Relaxed structures from a DFT study of these cases:
- a 2-atom Ta cluster on 4H-SiC(0001), with one H on each top Si atom
- a single Ta adatom on 4H-SiC(0001), with one H on each top Si atom
- a 3-atom Ta cluster on 4H-SiC(0001), with one H on each top Si atom

They can include metastable forms and reference structures, such as a clean host or a free molecule. Learned potentials proposed many of the starting structures, and made any amorphous part.

A slab (C48H24Si48Ta, net moment 5 μB), relaxed in r2SCAN+rVV10 with the first 36 atoms held:
121
Lattice="10.6518 0 0 -5.3259 9.2248 0 0 0 29.3" pbc="T T F"
H 0 0 2
H 5.326 0 2
H 2.663 1.537 2
H 7.989 1.537 2
H 0 3.075 2
H 5.326 3.075 2
H -2.663 4.612 2
H 2.663 4.612 2
H 0 6.15 2
H 5.326 6.15 2
H -2.663 7.687 2
H 2.663 7.687 2
C 0 0 3.098
C 5.326 0 3.098
C 2.663 1.537 3.098
C 7.989 1.537 3.098
C 0 3.075 3.098
C 5.326 3.075 3.098
C -2.663 4.612 3.098
C 2.663 4.612 3.098
C 0 6.15 3.098
C 5.326 6.15 3.098
C -2.663 7.687 3.098
C 2.663 7.687 3.098
Si 3.551 0 3.729
Si 8.876 0 3.729
Si 0.888 1.537 3.729
Si 6.214 1.537 3.729
Si -1.775 3.075 3.729
Si 3.551 3.075 3.729
Si 0.888 4.612 3.729
Si 6.214 4.612 3.729
Si -1.775 6.15 3.729
Si 3.551 6.15 3.729
Si -4.438 7.687 3.729
Si 0.888 7.687 3.729
C 3.551 0 5.617
C 8.876 0 5.62
C 0.889 1.535 5.615
C 6.215 1.539 5.616
C -1.775 3.075 5.616
C 3.551 3.075 5.62
C 0.888 4.611 5.617
C 6.213 4.612 5.615
C -1.775 6.149 5.617
C 3.549 6.15 5.617
C 0.888 7.687 5.616
C 6.213 7.686 5.617
Si 5.327 0.001 6.242
Si 2.662 1.535 6.246
Si 7.988 1.538 6.247
Si 0.001 3.071 6.241
Si 5.327 3.075 6.247
Si 2.662 4.612 6.247
Si 7.988 4.611 6.243
Si 0 6.149 6.243
Si 5.323 6.148 6.243
Si -2.664 7.687 6.243
Si 2.661 7.686 6.247
Si -5.325 9.223 6.246
C 5.329 0.003 8.123
C 2.662 1.533 8.131
C 7.988 1.539 8.133
C 0.002 3.068 8.121
C 5.328 3.075 8.133
C 2.66 4.612 8.133
C 7.987 4.611 8.125
C -0.001 6.148 8.127
C 5.32 6.148 8.123
C -2.665 7.685 8.127
C 2.659 7.685 8.133
C 5.327 9.221 8.131
Si -0.887 4.605 8.745
Si -0.887 7.69 8.75
Si 7.1 0 8.765
Si 4.438 1.537 8.762
Si 9.764 1.533 8.764
Si 1.775 3.071 8.763
Si 7.103 3.077 8.772
Si 4.435 4.611 8.765
Si 1.769 6.147 8.771
Si 7.095 6.148 8.752
Si 4.435 7.685 8.762
Si -3.551 9.22 8.77
C -0.879 4.588 10.637
C 7.086 6.151 10.637
C -0.884 7.704 10.637
C 7.101 0.004 10.659
C 4.439 1.541 10.651
C 9.765 1.529 10.655
C 1.779 3.069 10.655
C 7.107 3.085 10.674
C 4.434 4.613 10.658
C 1.763 6.149 10.674
C 4.433 7.686 10.651
C -3.546 9.213 10.671
Si 5.326 0.009 11.269
Si 2.667 1.534 11.275
Si 7.994 1.54 11.278
Si 0.007 3.06 11.268
Si 5.323 3.078 11.277
Si -2.666 4.641 11.281
Si 2.658 4.609 11.278
Si -0.027 6.165 11.274
Si 5.318 6.153 11.267
Si -2.649 7.661 11.273
Si 2.661 7.69 11.277
Si 5.325 9.218 11.275
H 5.314 0.009 12.759
H 2.675 1.543 12.766
H 7.999 1.534 12.769
H 0.002 3.069 12.764
H 5.311 3.068 12.766
H 2.66 4.604 12.768
H 5.325 6.162 12.757
H -2.609 7.587 12.793
H 2.676 7.695 12.767
H 5.313 9.216 12.766
H 7.612 4.534 12.877
H 0.262 6.416 12.863
Ta -1.437 5.567 13.412

A slab (C48H24Si48Ta, net moment 1 μB), relaxed in r2SCAN+rVV10 with the first 36 atoms held:
121
Lattice="10.6518 0 0 -5.3259 9.2248 0 0 0 29.3" pbc="T T F"
H 0 0 2
H 5.326 0 2
H 2.663 1.537 2
H 7.989 1.537 2
H 0 3.075 2
H 5.326 3.075 2
H -2.663 4.612 2
H 2.663 4.612 2
H 0 6.15 2
H 5.326 6.15 2
H -2.663 7.687 2
H 2.663 7.687 2
C 0 0 3.098
C 5.326 0 3.098
C 2.663 1.537 3.098
C 7.989 1.537 3.098
C 0 3.075 3.098
C 5.326 3.075 3.098
C -2.663 4.612 3.098
C 2.663 4.612 3.098
C 0 6.15 3.098
C 5.326 6.15 3.098
C -2.663 7.687 3.098
C 2.663 7.687 3.098
Si 3.551 0 3.729
Si 8.876 0 3.729
Si 0.888 1.537 3.729
Si 6.214 1.537 3.729
Si -1.775 3.075 3.729
Si 3.551 3.075 3.729
Si 0.888 4.612 3.729
Si 6.214 4.612 3.729
Si -1.775 6.15 3.729
Si 3.551 6.15 3.729
Si -4.438 7.687 3.729
Si 0.888 7.687 3.729
C 3.551 -0.001 5.617
C 8.877 0 5.617
C 0.887 1.536 5.617
C 6.213 1.537 5.616
C -1.775 3.074 5.616
C 3.55 3.074 5.615
C 0.888 4.613 5.615
C 6.214 4.612 5.618
C -1.775 6.149 5.616
C 3.551 6.151 5.618
C -4.438 7.686 5.617
C 0.89 7.688 5.618
Si 5.327 0 6.247
Si 2.662 1.537 6.245
Si 7.988 1.537 6.245
Si 0 3.075 6.243
Si 5.325 3.075 6.244
Si -2.663 4.611 6.246
Si 2.663 4.612 6.244
Si 0 6.15 6.244
Si 5.326 6.15 6.247
Si -2.662 7.686 6.245
Si 2.665 7.689 6.25
Si 5.326 9.223 6.244
C 5.327 0 8.13
C 2.662 1.537 8.13
C 7.987 1.538 8.128
C 0 3.075 8.125
C 5.323 3.075 8.126
C -2.662 4.61 8.13
C 2.663 4.612 8.125
C 0 6.15 8.124
C 5.327 6.15 8.134
C -2.662 7.684 8.129
C 2.666 7.69 8.139
C 5.326 9.223 8.13
Si 7.1 0.004 8.775
Si -0.891 1.541 8.757
Si 4.438 1.537 8.762
Si 1.773 3.077 8.764
Si 7.098 3.073 8.763
Si -0.885 4.612 8.763
Si 4.437 4.611 8.764
Si -3.548 6.146 8.766
Si 1.774 6.148 8.758
Si -0.886 7.687 8.763
Si 4.442 7.686 8.771
Si -3.548 9.222 8.757
C -0.883 1.534 10.621
C 1.773 6.146 10.64
C 7.094 0.001 10.674
C 4.436 1.537 10.652
C 1.782 3.08 10.657
C 7.091 3.078 10.651
C -0.884 4.617 10.653
C 4.437 4.614 10.657
C -3.546 6.143 10.659
C -0.889 7.687 10.656
C 4.443 7.682 10.688
C -3.548 9.219 10.654
Si -0.005 0.016 11.217
Si 5.318 0.001 11.277
Si 2.663 1.542 11.272
Si 7.976 1.548 11.315
Si 0.006 3.082 11.3
Si 5.322 3.074 11.27
Si -2.656 4.6 11.277
Si 2.662 4.617 11.27
Si 0.003 6.15 11.268
Si 5.336 6.137 11.282
Si -2.661 7.68 11.27
Si 2.648 7.678 11.287
H 9.001 0.13 12.592
H 5.302 0.005 12.768
H 0.39 0.402 12.78
H 2.682 1.532 12.763
H 5.321 3.069 12.761
H 2.656 4.627 12.761
H 7.992 4.603 12.77
H 0.013 6.149 12.759
H 5.345 6.129 12.773
H 2.593 7.575 12.769
H -2.67 7.688 12.762
Ta 9.688 1.648 13.139
H -1.184 2.168 14.853

A slab (C48H24Si48Ta, net moment 1 μB), relaxed in PBEsol with the first 36 atoms held:
121
Lattice="10.6518 0 0 -5.3259 9.2248 0 0 0 29.3" pbc="T T F"
H 0 0 2
H 5.326 0 2
H 2.663 1.537 2
H 7.989 1.537 2
H 0 3.075 2
H 5.326 3.075 2
H -2.663 4.612 2
H 2.663 4.612 2
H 0 6.15 2
H 5.326 6.15 2
H -2.663 7.687 2
H 2.663 7.687 2
C 0 0 3.098
C 5.326 0 3.098
C 2.663 1.537 3.098
C 7.989 1.537 3.098
C 0 3.075 3.098
C 5.326 3.075 3.098
C -2.663 4.612 3.098
C 2.663 4.612 3.098
C 0 6.15 3.098
C 5.326 6.15 3.098
C -2.663 7.687 3.098
C 2.663 7.687 3.098
Si 3.551 0 3.729
Si 8.876 0 3.729
Si 0.888 1.537 3.729
Si 6.214 1.537 3.729
Si -1.775 3.075 3.729
Si 3.551 3.075 3.729
Si 0.888 4.612 3.729
Si 6.214 4.612 3.729
Si -1.775 6.15 3.729
Si 3.551 6.15 3.729
Si -4.438 7.687 3.729
Si 0.888 7.687 3.729
C 3.551 -0.001 5.618
C 8.877 0 5.617
C 0.887 1.536 5.617
C 6.213 1.537 5.616
C -1.776 3.074 5.617
C 3.55 3.074 5.616
C 0.888 4.613 5.616
C 6.214 4.612 5.618
C -1.775 6.149 5.617
C 3.552 6.151 5.619
C -4.438 7.687 5.618
C 0.89 7.688 5.619
Si 5.327 0 6.248
Si 2.662 1.537 6.247
Si 7.988 1.537 6.246
Si 0 3.076 6.244
Si 5.325 3.075 6.246
Si -2.662 4.611 6.248
Si 2.663 4.612 6.245
Si 0.001 6.15 6.245
Si 5.327 6.15 6.249
Si -2.662 7.686 6.247
Si -5.326 9.223 6.246
Si 2.665 7.689 6.251
C 5.327 0 8.133
C 10.651 0 8.134
C 2.661 1.536 8.133
C 7.987 1.538 8.13
C 0 3.075 8.127
C 5.324 3.074 8.129
C -2.662 4.61 8.133
C 2.664 4.612 8.128
C 5.328 6.15 8.137
C 0.001 6.151 8.127
C -2.662 7.685 8.133
C 2.667 7.69 8.141
Si 7.101 0.004 8.777
Si -0.891 1.543 8.76
Si 4.437 1.537 8.767
Si 1.774 3.077 8.766
Si 7.098 3.073 8.766
Si -0.884 4.612 8.765
Si 4.438 4.611 8.767
Si -3.547 6.145 8.772
Si 1.775 6.149 8.762
Si -0.886 7.687 8.767
Si 4.442 7.686 8.774
Si -3.549 9.222 8.763
C -0.884 1.541 10.627
C 1.775 6.149 10.646
C 7.094 0.001 10.676
C 4.434 1.537 10.658
C 1.784 3.082 10.66
C 7.092 3.075 10.656
C -0.882 4.619 10.657
C 4.438 4.614 10.661
C -3.544 6.141 10.666
C -0.889 7.688 10.661
C 4.445 7.682 10.69
C -3.551 9.219 10.661
Si -0.01 0.018 11.224
Si 5.317 0.001 11.282
Si 2.658 1.542 11.28
Si 7.976 1.544 11.315
Si 0.009 3.085 11.3
Si 5.321 3.074 11.276
Si -2.652 4.595 11.285
Si 2.664 4.619 11.275
Si 5.338 6.136 11.287
Si 0.005 6.153 11.273
Si -2.661 7.68 11.277
Si 2.652 7.682 11.292
H 9.005 0.118 12.567
H 5.302 0.005 12.786
H 0.412 0.435 12.801
H 2.673 1.532 12.784
H 5.321 3.07 12.78
H 2.658 4.63 12.779
H 8 4.589 12.792
H 5.343 6.123 12.791
H 0.016 6.153 12.778
H 2.602 7.59 12.79
H -2.666 7.688 12.782
Ta 9.694 1.65 13.123
H -1.208 2.171 14.838

A slab (C48H24Si48Ta, net moment 1 μB), relaxed in rev-vdW-DF2 with the first 36 atoms held:
121
Lattice="10.6518 0 0 -5.3259 9.2248 0 0 0 29.3" pbc="T T F"
H 0 0 2
H 5.326 0 2
H 2.663 1.537 2
H 7.989 1.537 2
H 0 3.075 2
H 5.326 3.075 2
H -2.663 4.612 2
H 2.663 4.612 2
H 0 6.15 2
H 5.326 6.15 2
H -2.663 7.687 2
H 2.663 7.687 2
C 0 0 3.098
C 5.326 0 3.098
C 2.663 1.537 3.098
C 7.989 1.537 3.098
C 0 3.075 3.098
C 5.326 3.075 3.098
C -2.663 4.612 3.098
C 2.663 4.612 3.098
C 0 6.15 3.098
C 5.326 6.15 3.098
C -2.663 7.687 3.098
C 2.663 7.687 3.098
Si 3.551 0 3.729
Si 8.876 0 3.729
Si 0.888 1.537 3.729
Si 6.214 1.537 3.729
Si -1.775 3.075 3.729
Si 3.551 3.075 3.729
Si 0.888 4.612 3.729
Si 6.214 4.612 3.729
Si -1.775 6.15 3.729
Si 3.551 6.15 3.729
Si -4.438 7.687 3.729
Si 0.888 7.687 3.729
C 3.551 -0.001 5.625
C 8.877 0 5.625
C 0.887 1.536 5.624
C 6.213 1.537 5.623
C -1.776 3.074 5.624
C 3.55 3.075 5.623
C 0.888 4.613 5.623
C 6.214 4.612 5.625
C -1.775 6.149 5.623
C 3.551 6.151 5.626
C -4.438 7.686 5.625
C 0.89 7.688 5.626
Si 5.327 0 6.261
Si 2.663 1.537 6.259
Si 7.987 1.537 6.259
Si 0 3.075 6.257
Si 5.325 3.075 6.258
Si -2.662 4.611 6.26
Si 2.663 4.612 6.258
Si 0 6.15 6.258
Si 5.326 6.15 6.261
Si -2.662 7.686 6.259
Si 2.665 7.689 6.264
Si -5.326 9.223 6.258
C 7.987 1.538 8.148
C 0 3.075 8.146
C 5.323 3.075 8.147
C 2.663 4.612 8.145
C 0 6.151 8.145
C -2.662 7.684 8.149
C 5.328 0 8.151
C 2.662 1.537 8.15
C -2.662 4.611 8.15
C 5.327 6.15 8.155
C 2.666 7.69 8.16
C -5.326 9.224 8.151
Si 7.101 0.004 8.802
Si 4.438 1.537 8.789
Si 9.761 1.542 8.781
Si 1.774 3.077 8.79
Si 7.098 3.074 8.788
Si -0.885 4.612 8.789
Si 4.437 4.612 8.79
Si -3.548 6.146 8.793
Si 1.774 6.148 8.784
Si -0.886 7.687 8.79
Si 4.441 7.686 8.797
Si -3.548 9.222 8.783
C 7.095 0.001 10.708
C -0.885 1.536 10.654
C 4.436 1.537 10.686
C 1.782 3.08 10.69
C 7.091 3.079 10.683
C -0.884 4.617 10.687
C 4.437 4.615 10.691
C -3.545 6.144 10.693
C 1.774 6.147 10.674
C -0.888 7.687 10.691
C 4.443 7.682 10.722
C -3.546 9.22 10.687
Si -0.004 0.018 11.254
Si 5.319 0.001 11.318
Si 2.662 1.543 11.314
Si 0.006 3.08 11.341
Si 5.322 3.075 11.311
Si -2.654 4.599 11.319
Si 2.662 4.618 11.31
Si 0.003 6.15 11.309
Si 5.337 6.138 11.324
Si -2.661 7.68 11.312
Si 2.649 7.678 11.328
Si 7.975 1.55 11.355
H 9.001 0.116 12.648
H 5.303 0.006 12.819
H 0.394 0.401 12.832
H 2.682 1.533 12.814
H 5.323 3.069 12.812
H 2.654 4.626 12.812
H 7.993 4.602 12.821
H 0.014 6.148 12.81
H 5.345 6.13 12.825
H 2.59 7.57 12.821
H -2.67 7.689 12.814
Ta 9.688 1.648 13.191
H -1.215 2.196 14.899

A slab (C48H24Si48Ta2), relaxed in r2SCAN+rVV10 with the first 36 atoms held:
122
Lattice="10.6518 0 0 -5.3259 9.2248 0 0 0 29.3" pbc="T T F"
H 0 0 2
H 5.326 0 2
H 2.663 1.537 2
H 7.989 1.537 2
H 0 3.075 2
H 5.326 3.075 2
H -2.663 4.612 2
H 2.663 4.612 2
H 0 6.15 2
H 5.326 6.15 2
H -2.663 7.687 2
H 2.663 7.687 2
C 0 0 3.098
C 5.326 0 3.098
C 2.663 1.537 3.098
C 7.989 1.537 3.098
C 0 3.075 3.098
C 5.326 3.075 3.098
C -2.663 4.612 3.098
C 2.663 4.612 3.098
C 0 6.15 3.098
C 5.326 6.15 3.098
C -2.663 7.687 3.098
C 2.663 7.687 3.098
Si 3.551 0 3.729
Si 8.876 0 3.729
Si 0.888 1.537 3.729
Si 6.214 1.537 3.729
Si -1.775 3.075 3.729
Si 3.551 3.075 3.729
Si 0.888 4.612 3.729
Si 6.214 4.612 3.729
Si -1.775 6.15 3.729
Si 3.551 6.15 3.729
Si -4.438 7.687 3.729
Si 0.888 7.687 3.729
C 8.876 0 5.615
C 0.888 1.54 5.614
C 6.212 1.537 5.618
C -1.776 3.075 5.617
C 3.551 3.075 5.617
C 0.888 4.612 5.617
C 6.214 4.611 5.617
C -1.773 6.148 5.621
C 3.551 6.149 5.615
C -4.437 7.688 5.614
C 0.887 7.685 5.618
C -1.776 9.223 5.617
Si 0.002 0.002 6.238
Si 2.662 1.537 6.243
Si 7.988 1.536 6.243
Si -0.001 3.075 6.244
Si 5.324 3.075 6.248
Si 2.663 4.611 6.247
Si 7.987 4.611 6.248
Si 5.326 6.149 6.241
Si -2.664 7.685 6.246
Si 2.663 7.684 6.242
Si -0.002 9.221 6.244
Si 0.003 6.147 6.252
C 0.004 0.006 8.115
C 2.661 1.535 8.126
C 7.987 1.536 8.125
C -0.002 3.074 8.127
C 5.321 3.074 8.136
C 2.663 4.609 8.128
C 7.984 4.61 8.136
C 0.005 6.144 8.145
C 5.324 6.15 8.119
C -2.664 7.682 8.13
C 2.663 7.682 8.125
C -0.004 9.219 8.129
Si 4.447 7.693 8.741
Si 4.431 1.53 8.759
Si 9.763 1.536 8.758
Si 1.773 3.071 8.768
Si 7.097 3.071 8.762
Si -0.892 4.604 8.767
Si 4.433 4.622 8.773
Si 1.788 6.139 8.781
Si 7.09 6.148 8.771
Si -0.891 7.68 8.765
Si -3.552 9.221 8.76
Si 1.773 9.222 8.751
C 7.095 0.004 10.646
C 1.748 3.03 10.65
C 4.434 4.601 10.631
C 4.445 7.706 10.621
C -3.552 9.212 10.649
C 4.428 1.512 10.659
C 9.754 1.535 10.65
C 7.092 3.064 10.664
C -0.902 4.599 10.667
C 1.786 6.144 10.663
C 7.088 6.15 10.666
C -0.893 7.674 10.668
Si 5.297 3.063 11.201
Si 0.002 6.128 11.223
Si 2.677 7.697 11.184
Si -0.001 0.002 11.26
Si 2.653 1.522 11.289
Si 7.988 1.533 11.269
Si -0.008 3.063 11.289
Si 7.963 4.615 11.282
Si 5.297 6.168 11.324
Si -2.675 7.679 11.277
Si 0.004 9.207 11.275
Si 2.644 4.493 11.372
H 2.64 1.473 12.776
H 7.984 1.524 12.761
H -0.029 3.037 12.777
H 5.306 3.09 12.769
H 7.967 4.607 12.776
H 0.047 6.135 12.775
H -2.667 7.69 12.769
H 2.74 7.818 12.839
H 0.023 9.212 12.769
H 5.316 9.214 12.751
Ta 4.317 4.81 13.147
Ta 2.065 6.106 13.175
H 3.73 6.332 14.056
H 1.412 5.553 14.771

A slab (C48H24Si48Ta2), relaxed in r2SCAN+rVV10 with the first 36 atoms held:
122
Lattice="10.6518 0 0 -5.3259 9.2248 0 0 0 29.3" pbc="T T F"
H 0 0 2
H 5.326 0 2
H 2.663 1.537 2
H 7.989 1.537 2
H 0 3.075 2
H 5.326 3.075 2
H -2.663 4.612 2
H 2.663 4.612 2
H 0 6.15 2
H 5.326 6.15 2
H -2.663 7.687 2
H 2.663 7.687 2
C 0 0 3.098
C 5.326 0 3.098
C 2.663 1.537 3.098
C 7.989 1.537 3.098
C 0 3.075 3.098
C 5.326 3.075 3.098
C -2.663 4.612 3.098
C 2.663 4.612 3.098
C 0 6.15 3.098
C 5.326 6.15 3.098
C -2.663 7.687 3.098
C 2.663 7.687 3.098
Si 3.551 0 3.729
Si 8.876 0 3.729
Si 0.888 1.537 3.729
Si 6.214 1.537 3.729
Si -1.775 3.075 3.729
Si 3.551 3.075 3.729
Si 0.888 4.612 3.729
Si 6.214 4.612 3.729
Si -1.775 6.15 3.729
Si 3.551 6.15 3.729
Si -4.438 7.687 3.729
Si 0.888 7.687 3.729
C 3.551 0.002 5.618
C 8.875 0.001 5.615
C 0.888 1.538 5.618
C 6.213 1.536 5.616
C -1.775 3.074 5.62
C 3.551 3.075 5.616
C 0.888 4.611 5.618
C 6.215 4.613 5.616
C -1.774 6.148 5.616
C 3.55 6.149 5.618
C -4.437 7.689 5.613
C 0.887 7.685 5.618
Si 5.326 -0.001 6.246
Si 10.65 0 6.24
Si 2.663 1.541 6.248
Si 7.986 1.536 6.247
Si 0.002 3.075 6.25
Si 5.327 3.075 6.244
Si -2.662 4.612 6.247
Si 2.663 4.61 6.249
Si 0 6.147 6.247
Si 5.328 6.152 6.241
Si -2.662 7.686 6.241
Si 2.663 7.688 6.245
C 10.649 -0.001 8.12
C 2.663 1.542 8.136
C 7.983 1.536 8.134
C 0.002 3.073 8.141
C 5.327 3.077 8.123
C -2.661 4.611 8.132
C 2.665 4.611 8.134
C 0 6.144 8.134
C 5.33 6.155 8.117
C -2.66 7.685 8.121
C 2.663 7.69 8.128
C -0.001 9.223 8.132
Si 4.442 1.545 8.764
Si 9.757 1.53 8.756
Si 1.781 3.079 8.782
Si 7.095 3.078 8.774
Si -0.889 4.609 8.771
Si 4.448 4.618 8.759
Si -3.55 6.149 8.76
Si 1.78 6.151 8.766
Si -0.889 7.681 8.759
Si 4.439 7.686 8.759
Si -3.554 9.218 8.75
Si 1.772 9.223 8.769
C 4.451 1.521 10.639
C 4.462 4.628 10.629
C 1.782 6.16 10.646
C -3.566 9.192 10.628
C 9.745 1.516 10.651
C 1.755 3.058 10.69
C 7.1 3.08 10.661
C -0.888 4.604 10.687
C -3.546 6.145 10.651
C -0.891 7.665 10.656
C 4.435 7.685 10.651
C 1.767 9.221 10.68
Si -0.023 3.045 11.209
Si -0.016 9.207 11.22
Si 2.663 1.48 11.255
Si 7.968 1.546 11.285
Si 7.976 4.609 11.283
Si 2.719 4.656 11.317
Si 0.023 6.139 11.291
Si 5.332 6.151 11.268
Si -2.669 7.677 11.27
Si 2.666 7.681 11.281
Si 5.325 9.21 11.265
Si 5.319 3.103 11.358
H 0.017 0.01 12.758
H 5.197 0.012 12.774
H 7.999 1.548 12.776
H 0.044 2.885 12.776
H 7.971 4.619 12.774
H 0.019 6.164 12.78
H 5.333 6.157 12.757
H -2.668 7.697 12.761
H 2.673 7.674 12.771
Ta 4.143 1.89 13.218
Ta 2.085 3.216 13.193
H 3.87 3.614 13.713
H 2.113 4.471 14.462
H 3.024 2.055 14.729

A slab (C48H24Si48Ta2), relaxed in PBEsol with the first 36 atoms held:
122
Lattice="10.6518 0 0 -5.3259 9.2248 0 0 0 29.3" pbc="T T F"
H 0 0 2
H 5.326 0 2
H 2.663 1.537 2
H 7.989 1.537 2
H 0 3.075 2
H 5.326 3.075 2
H -2.663 4.612 2
H 2.663 4.612 2
H 0 6.15 2
H 5.326 6.15 2
H -2.663 7.687 2
H 2.663 7.687 2
C 0 0 3.098
C 5.326 0 3.098
C 2.663 1.537 3.098
C 7.989 1.537 3.098
C 0 3.075 3.098
C 5.326 3.075 3.098
C -2.663 4.612 3.098
C 2.663 4.612 3.098
C 0 6.15 3.098
C 5.326 6.15 3.098
C -2.663 7.687 3.098
C 2.663 7.687 3.098
Si 3.551 0 3.729
Si 8.876 0 3.729
Si 0.888 1.537 3.729
Si 6.214 1.537 3.729
Si -1.775 3.075 3.729
Si 3.551 3.075 3.729
Si 0.888 4.612 3.729
Si 6.214 4.612 3.729
Si -1.775 6.15 3.729
Si 3.551 6.15 3.729
Si -4.438 7.687 3.729
Si 0.888 7.687 3.729
C 3.551 0.002 5.619
C 8.874 0.001 5.615
C 0.888 1.539 5.619
C 6.213 1.536 5.617
C -1.774 3.073 5.622
C 3.551 3.075 5.616
C 0.888 4.611 5.619
C 6.216 4.612 5.616
C -1.774 6.148 5.615
C 3.55 6.15 5.618
C -4.437 7.689 5.612
C 0.886 7.686 5.62
Si 5.326 0 6.25
Si 10.649 0 6.239
Si 7.986 1.536 6.249
Si 5.326 3.075 6.245
Si -2.661 4.612 6.249
Si 2.663 4.61 6.25
Si 0 6.146 6.25
Si 5.328 6.152 6.241
Si -2.661 7.685 6.241
Si 2.663 7.689 6.247
Si 2.664 1.542 6.25
Si 0.002 3.075 6.253
C 5.324 -0.001 8.139
C 10.647 -0.001 8.12
C 2.664 1.543 8.142
C 7.982 1.535 8.137
C 0.004 3.073 8.147
C 5.327 3.076 8.126
C -2.66 4.611 8.135
C 2.665 4.611 8.136
C 0 6.143 8.138
C 5.331 6.156 8.118
C -2.659 7.683 8.121
C 2.662 7.691 8.131
Si -3.555 9.215 8.746
Si 4.443 1.546 8.772
Si 9.757 1.53 8.76
Si 1.782 3.081 8.791
Si 7.096 3.078 8.775
Si -0.889 4.608 8.778
Si 4.448 4.619 8.757
Si -3.55 6.149 8.762
Si 1.78 6.152 8.767
Si -0.889 7.68 8.765
Si 4.439 7.686 8.761
Si 1.771 9.222 8.776
C 4.463 4.63 10.628
C 1.782 6.159 10.647
C -3.572 9.181 10.621
C 4.451 1.524 10.655
C 9.742 1.514 10.655
C 1.76 3.058 10.701
C 7.1 3.08 10.661
C -0.888 4.601 10.697
C -3.545 6.144 10.653
C -0.891 7.66 10.662
C 4.434 7.685 10.654
C 1.766 9.22 10.69
Si 2.653 1.462 11.24
Si -0.022 3.041 11.22
Si -0.019 9.203 11.231
Si 7.965 1.547 11.292
Si 7.975 4.609 11.288
Si 2.724 4.664 11.325
Si 0.026 6.135 11.301
Si 5.334 6.153 11.271
Si -2.669 7.675 11.276
Si 2.667 7.679 11.287
Si 5.323 9.209 11.27
Si 5.324 3.112 11.353
H 0.025 0.014 12.774
H 7.994 1.557 12.796
H 0.054 2.833 12.803
H 7.959 4.618 12.792
H 0.033 6.161 12.802
H 5.334 6.156 12.773
H -2.672 7.704 12.78
H 2.676 7.663 12.789
H -0.158 9.22 12.806
Ta 2.08 3.174 13.145
Ta 4.16 1.858 13.161
H 3.856 3.586 13.681
H 2.188 4.452 14.391
H 2.937 2.031 14.63

A slab (C48H24Si48Ta2), relaxed in rev-vdW-DF2 with the first 36 atoms held:
122
Lattice="10.6518 0 0 -5.3259 9.2248 0 0 0 29.3" pbc="T T F"
H 0 0 2
H 5.326 0 2
H 2.663 1.537 2
H 7.989 1.537 2
H 0 3.075 2
H 5.326 3.075 2
H -2.663 4.612 2
H 2.663 4.612 2
H 0 6.15 2
H 5.326 6.15 2
H -2.663 7.687 2
H 2.663 7.687 2
C 0 0 3.098
C 5.326 0 3.098
C 2.663 1.537 3.098
C 7.989 1.537 3.098
C 0 3.075 3.098
C 5.326 3.075 3.098
C -2.663 4.612 3.098
C 2.663 4.612 3.098
C 0 6.15 3.098
C 5.326 6.15 3.098
C -2.663 7.687 3.098
C 2.663 7.687 3.098
Si 3.551 0 3.729
Si 8.876 0 3.729
Si 0.888 1.537 3.729
Si 6.214 1.537 3.729
Si -1.775 3.075 3.729
Si 3.551 3.075 3.729
Si 0.888 4.612 3.729
Si 6.214 4.612 3.729
Si -1.775 6.15 3.729
Si 3.551 6.15 3.729
Si -4.438 7.687 3.729
Si 0.888 7.687 3.729
C 3.55 0.002 5.626
C 8.875 0.001 5.622
C 0.888 1.538 5.626
C 6.213 1.536 5.623
C -1.774 3.074 5.628
C 3.551 3.075 5.623
C 0.888 4.611 5.626
C 6.215 4.613 5.623
C -1.774 6.148 5.623
C 3.55 6.149 5.625
C -4.437 7.689 5.62
C 0.887 7.685 5.626
Si 5.326 -0.001 6.26
Si 10.65 0 6.254
Si 2.663 1.541 6.262
Si 7.986 1.536 6.261
Si 0.002 3.075 6.264
Si 5.327 3.075 6.257
Si -2.662 4.612 6.261
Si 2.663 4.61 6.262
Si 0 6.146 6.261
Si 5.328 6.152 6.255
Si -2.662 7.686 6.255
Si 2.663 7.688 6.259
C 5.327 3.077 8.143
C 5.33 6.155 8.138
C -2.661 7.684 8.142
C 2.663 7.69 8.148
C 5.323 9.224 8.141
C 2.663 1.542 8.158
C 7.983 1.536 8.154
C 0.003 3.073 8.163
C -2.662 4.611 8.153
C 2.665 4.611 8.155
C 0 6.144 8.154
C -0.001 9.223 8.153
Si 4.442 1.545 8.787
Si 9.758 1.529 8.783
Si 1.782 3.079 8.808
Si 7.095 3.077 8.801
Si -0.89 4.609 8.797
Si 4.448 4.617 8.784
Si -3.551 6.149 8.787
Si 1.779 6.152 8.791
Si -0.89 7.681 8.785
Si 4.439 7.685 8.785
Si -3.553 9.218 8.778
Si 1.772 9.223 8.794
C 4.45 1.523 10.671
C 9.745 1.514 10.685
C 1.758 3.059 10.726
C 7.098 3.079 10.696
C -0.889 4.603 10.721
C 4.461 4.626 10.662
C -3.546 6.144 10.685
C 1.781 6.16 10.678
C -0.892 7.664 10.688
C 4.435 7.684 10.685
C -3.566 9.192 10.664
C 1.768 9.221 10.713
Si 2.664 1.479 11.299
Si 7.968 1.545 11.326
Si -0.023 3.044 11.251
Si 7.976 4.608 11.325
Si 0.022 6.139 11.332
Si 5.331 6.15 11.309
Si -2.669 7.677 11.311
Si 2.666 7.681 11.321
Si -0.018 9.206 11.257
Si 5.325 9.21 11.308
Si 5.317 3.101 11.397
Si 2.718 4.657 11.355
H 0.015 0.008 12.81
H 5.198 0.008 12.821
H 7.999 1.546 12.827
H 0.036 2.879 12.828
H 7.97 4.619 12.826
H 0.02 6.166 12.831
H 5.333 6.156 12.808
H -2.666 7.696 12.813
H 2.671 7.674 12.821
Ta 2.078 3.22 13.242
Ta 4.147 1.887 13.277
H 3.868 3.633 13.757
H 2.088 4.448 14.554
H 3.028 2.093 14.79
